Relaxed structures from a DFT study of an O vacancy holding one H in amorphous Ga2O3

They can include metastable forms and reference structures, such as a clean host or a free molecule. Learned potentials proposed many of the starting structures, and made any amorphous part.

A periodic cell (Ga72HO107, charge +1), relaxed in r2SCAN:
180
Lattice="12.9476 0 0 0 12.9476 0 0 0 12.9476" pbc="T T T"
O 0.04 8.635 0.016
Ga 2.141 1.031 0.056
Ga 8.796 4.594 0.105
O 10.47 0.547 0.295
O 12.214 5.825 0.272
O 2.589 7.112 0.32
Ga 1.884 8.808 0.313
Ga 12.098 10.303 0.333
Ga 6.373 6.225 0.465
O 4.669 9.646 0.482
O 5.941 11.849 0.481
O 0.405 0.724 0.717
O 0.168 3.465 0.99
Ga 6.496 10.047 0.987
O 3.664 3.935 1.085
O 10.333 3.867 1.142
Ga 3.53 11.052 1.076
O 5.558 1.582 1.316
Ga 9.991 1.989 1.344
O 7.232 4.702 1.281
Ga 3.595 5.802 1.405
O 9.37 6.34 1.401
Ga 6.989 2.835 1.454
O 9.567 9.151 1.499
Ga 10.971 5.616 1.683
O 6.811 7.544 1.705
O 2.119 9.994 1.721
O 2.627 1.546 1.801
Ga 5.615 12.824 2.006
Ga 0.154 1.826 2.218
Ga 4.16 2.574 2.201
Ga 8.586 7.74 2.248
O 11.983 10.735 2.153
O 8.381 1.889 2.313
Ga 0.612 4.614 2.356
O 3.944 12.162 2.55
O 2.181 5.525 2.611
O 11.275 1.652 2.702
O 4.961 6.074 2.714
O 6.065 9.818 2.788
Ga 10.472 9.898 2.928
O 12.205 5.796 3.005
Ga 5.442 8.005 3.048
O 5.881 3.32 3.065
O 3.595 8.117 3.068
O 6.906 12.35 3.225
O 0.844 0.377 3.314
Ga 0.011 11.704 3.445
Ga 2.732 0.48 3.469
O 0.492 3.177 3.556
Ga 6.162 5.021 3.634
Ga 2.39 9.438 3.615
Ga 7.921 0.83 3.709
O 9.19 10.998 3.747
O 11.176 8.432 3.831
O 3.916 1.957 3.935
Ga 2.622 6.729 3.927
O 1.238 7.955 3.937
O 8.287 8.507 3.926
Ga 7.374 10.457 3.946
O 7.742 5.696 4.275
Ga 12.648 7.077 4.33
O 1.421 10.841 4.271
Ga 10.742 2.033 4.429
O 10.097 3.731 4.447
O 9.475 0.722 4.719
O 11.653 11.878 4.727
O 5.744 7.691 4.89
O 7.015 1.794 5.018
Ga 5.337 2.618 4.985
Ga 7.612 7.365 5.222
Ga 0.176 3.576 5.298
O 0.597 5.47 5.306
O 3.482 9.769 5.32
O 2.745 0.103 5.37
O 5.509 4.504 5.369
Ga 9.081 4.86 5.367
Ga 9.814 11.751 5.384
O 3.137 6.071 5.496
Ga 10.498 8.306 5.555
O 6.502 10.273 5.56
O 12.026 1.624 5.849
O 9.531 6.724 5.785
Ga 2.413 11.249 5.885
O 12.088 7.487 6.075
Ga 5.034 9.053 6.139
O 8.065 12.346 6.144
O 1.762 3.193 6.195
O 9.929 9.9 6.181
Ga 12.224 12.691 6.31
Ga 8.21 1.209 6.388
Ga 4.692 5.766 6.43
Ga 2.673 1.614 6.486
O 4.486 2.022 6.576
O 11.921 4.103 6.643
Ga 2.003 5.072 6.647
O 0.768 11.823 6.867
O 7.527 7.587 7.047
O 9.564 2.217 7.074
O 8.432 4.808 7.117
Ga 12.219 5.932 7.089
Ga 6.816 11.38 7.072
O 10.644 12.17 7.168
O 4.754 7.391 7.323
Ga 11.291 2.64 7.511
O 3.587 4.808 7.648
O 7.192 2.004 7.743
O 3.157 11.17 7.697
Ga 9.052 6.575 7.814
O 5.615 9.903 7.842
Ga 9.975 10.531 7.95
Ga 5.5 1.47 7.997
O 0.898 5.812 8.004
O 5.681 12.562 8.068
O 1.957 1.062 8.165
Ga 8.501 3.341 8.266
O 10.845 6.095 8.275
Ga 7.482 8.989 8.271
O 8.118 10.726 8.301
Ga 1.809 12.185 8.398
O 9.429 8.514 8.526
O 12.141 1.748 8.904
Ga 4.616 11.231 8.903
O 10.232 3.515 9.133
Ga 5.125 7.135 9.099
Ga 3.697 4 9.283
O 4.499 2.277 9.353
O 1.76 3.562 9.367
O 5.401 5.32 9.423
O 11.063 10.244 9.503
Ga 0.958 1.919 9.553
O 6.668 8.008 9.568
O 8.71 6.137 9.652
O 0.971 11.316 9.742
Ga 0.88 5.175 9.755
O 7.654 3.385 9.926
Ga 10.529 5.385 10.029
Ga 10.326 8.637 10.145
O 3.449 12.381 10.069
Ga 10.653 2.03 10.201
Ga 12.211 11.312 10.44
O 4.018 7.737 10.478
Ga 6.588 4.663 10.623
O 12.293 4.742 10.588
O 5.396 10.634 10.645
Ga 4.276 0.993 10.714
O 9.052 1.142 10.683
O 11.362 7.289 10.704
Ga 7.803 7.296 10.842
O 11.308 12.873 10.782
O 1.296 6.578 10.946
O 6.12 0.662 11.025
O 3.294 4.715 10.999
O 1.045 0.955 11.14
Ga 7.464 2.059 11.236
Ga 2.035 11.418 11.312
O 8.941 8.627 11.416
Ga 3.109 6.507 11.547
Ga 4.591 9.181 11.584
Ga 6.429 11.89 11.611
O 11.627 2.421 11.711
O 10.074 4.769 11.747
O 5.874 3.375 11.751
O 2.664 9.691 11.771
O 8.219 11.547 11.752
Ga 9.69 12.643 11.794
O 7.46 5.761 11.907
Ga 12.685 7.058 11.925
O 3.435 1.965 12.005
O 6.23 8.004 12.056
O 0.182 11.287 12.103
Ga 12.31 0.77 12.197
Ga 4.172 3.689 12.292
Ga 11.82 4.117 12.417
O 10.523 10.689 12.411
H 6.813 8.641 12.517
O 4.701 5.867 12.796
Ga 8.816 9.935 12.796
O 2.863 12.249 12.77
O 8.191 2.681 12.863

A periodic cell (Ga72HO107, charge +1), relaxed in HSE06:
180
Lattice="12.9476 0 0 0 12.9476 0 0 0 12.9476" pbc="T T T"
O 0.05 8.627 0.018
Ga 2.144 1.021 0.057
Ga 8.793 4.582 0.096
O 10.47 0.573 0.291
O 12.202 5.831 0.265
O 2.595 7.105 0.321
Ga 1.89 8.798 0.311
Ga 12.104 10.293 0.336
Ga 6.379 6.22 0.458
O 4.677 9.668 0.471
O 5.959 11.86 0.472
O 0.404 0.75 0.704
O 0.155 3.477 1.01
Ga 6.5 10.059 0.977
O 3.677 3.932 1.087
O 10.33 3.87 1.134
Ga 3.524 11.048 1.075
O 5.573 1.587 1.333
O 7.24 4.702 1.257
Ga 9.994 1.996 1.354
Ga 3.601 5.796 1.409
O 9.373 6.342 1.425
Ga 6.995 2.844 1.461
O 9.559 9.159 1.504
Ga 10.973 5.619 1.678
O 6.804 7.538 1.699
O 2.134 9.975 1.723
O 2.64 1.542 1.795
Ga 5.622 12.821 1.997
Ga 0.145 1.831 2.217
Ga 4.17 2.569 2.2
Ga 8.578 7.748 2.238
O 11.984 10.727 2.155
O 8.383 1.893 2.314
Ga 0.615 4.612 2.375
O 3.95 12.166 2.534
O 2.185 5.524 2.614
O 11.272 1.665 2.711
O 4.956 6.078 2.727
O 6.083 9.816 2.777
Ga 10.47 9.895 2.928
O 12.209 5.8 3
Ga 5.447 8.01 3.047
O 5.884 3.333 3.066
O 3.602 8.117 3.087
O 6.913 12.353 3.215
O 0.85 0.364 3.284
Ga 0.011 11.699 3.446
Ga 2.735 0.482 3.457
O 0.487 3.172 3.566
Ga 2.387 9.429 3.624
Ga 7.92 0.831 3.706
Ga 6.136 5.025 3.664
O 11.183 8.437 3.835
O 9.191 10.987 3.759
O 3.926 1.95 3.927
Ga 2.635 6.723 3.931
O 1.248 7.942 3.948
O 8.287 8.5 3.92
Ga 7.373 10.46 3.944
O 7.718 5.691 4.299
Ga 12.65 7.079 4.324
O 1.418 10.834 4.27
Ga 10.735 2.03 4.438
O 10.087 3.722 4.477
O 9.467 0.722 4.72
O 11.652 11.887 4.723
O 5.751 7.712 4.887
O 7.007 1.784 5.014
Ga 5.333 2.608 4.987
Ga 7.611 7.37 5.219
Ga 0.179 3.574 5.306
O 0.594 5.461 5.312
O 3.478 9.774 5.326
O 2.729 0.107 5.359
O 5.488 4.492 5.384
Ga 9.072 4.867 5.369
Ga 9.813 11.746 5.39
O 3.132 6.059 5.503
Ga 10.503 8.301 5.552
O 6.497 10.288 5.554
O 9.531 6.724 5.778
O 12.013 1.617 5.856
Ga 2.409 11.254 5.882
O 12.086 7.473 6.065
Ga 5.034 9.061 6.134
O 1.76 3.186 6.2
O 9.947 9.894 6.182
O 8.07 12.351 6.151
Ga 12.218 12.684 6.308
Ga 8.204 1.212 6.387
Ga 2.666 1.606 6.488
Ga 4.674 5.749 6.452
O 4.478 2.002 6.572
O 11.929 4.094 6.649
Ga 1.995 5.066 6.65
O 0.768 11.827 6.863
O 7.544 7.595 7.041
O 9.555 2.206 7.095
O 8.436 4.811 7.12
Ga 12.218 5.926 7.085
Ga 6.819 11.381 7.069
O 10.647 12.155 7.164
O 4.767 7.379 7.324
Ga 11.281 2.638 7.507
O 7.179 2.017 7.729
O 3.571 4.8 7.66
O 3.156 11.183 7.695
Ga 9.056 6.577 7.81
O 5.613 9.905 7.833
Ga 9.977 10.52 7.95
Ga 5.497 1.468 7.993
O 0.891 5.804 8.005
O 5.686 12.561 8.064
O 1.941 1.056 8.164
Ga 8.492 3.346 8.266
O 10.847 6.1 8.267
Ga 7.483 8.986 8.267
O 8.119 10.717 8.287
Ga 1.802 12.18 8.396
O 9.433 8.523 8.525
O 12.127 1.766 8.911
Ga 4.619 11.237 8.897
O 10.221 3.529 9.131
Ga 5.125 7.134 9.102
O 4.492 2.269 9.348
Ga 3.688 3.992 9.292
O 1.753 3.564 9.388
O 5.392 5.32 9.424
Ga 0.948 1.921 9.549
O 11.065 10.245 9.507
O 8.727 6.155 9.649
O 6.672 8.002 9.559
O 0.969 11.325 9.748
Ga 0.873 5.177 9.756
O 7.641 3.386 9.922
Ga 10.528 5.397 10.026
Ga 10.328 8.637 10.14
O 3.458 12.376 10.072
Ga 10.646 2.058 10.201
O 4.025 7.732 10.485
Ga 12.21 11.307 10.453
Ga 6.57 4.657 10.624
O 12.285 4.759 10.591
O 5.403 10.639 10.639
Ga 4.282 0.986 10.712
O 9.062 1.156 10.685
O 11.371 7.3 10.7
Ga 7.806 7.298 10.836
O 11.317 12.867 10.799
O 1.302 6.568 10.95
O 6.126 0.661 11.022
O 3.305 4.711 11.008
O 1.038 0.969 11.135
Ga 7.464 2.061 11.233
Ga 2.034 11.4 11.312
O 8.945 8.627 11.408
Ga 3.116 6.503 11.552
Ga 4.603 9.185 11.581
Ga 6.444 11.889 11.604
O 11.626 2.44 11.703
O 5.862 3.37 11.745
O 10.068 4.779 11.745
O 2.673 9.683 11.774
O 8.234 11.56 11.751
Ga 9.697 12.661 11.797
O 7.448 5.765 11.888
Ga 12.688 7.057 11.92
O 3.438 1.949 12.005
O 6.236 8.015 12.048
O 0.192 11.258 12.101
Ga 12.314 0.798 12.184
Ga 4.165 3.672 12.294
Ga 11.809 4.13 12.415
O 10.533 10.684 12.419
H 6.824 8.64 12.505
O 4.703 5.873 12.808
Ga 8.826 9.938 12.785
O 2.847 12.238 12.77
O 8.179 2.682 12.859
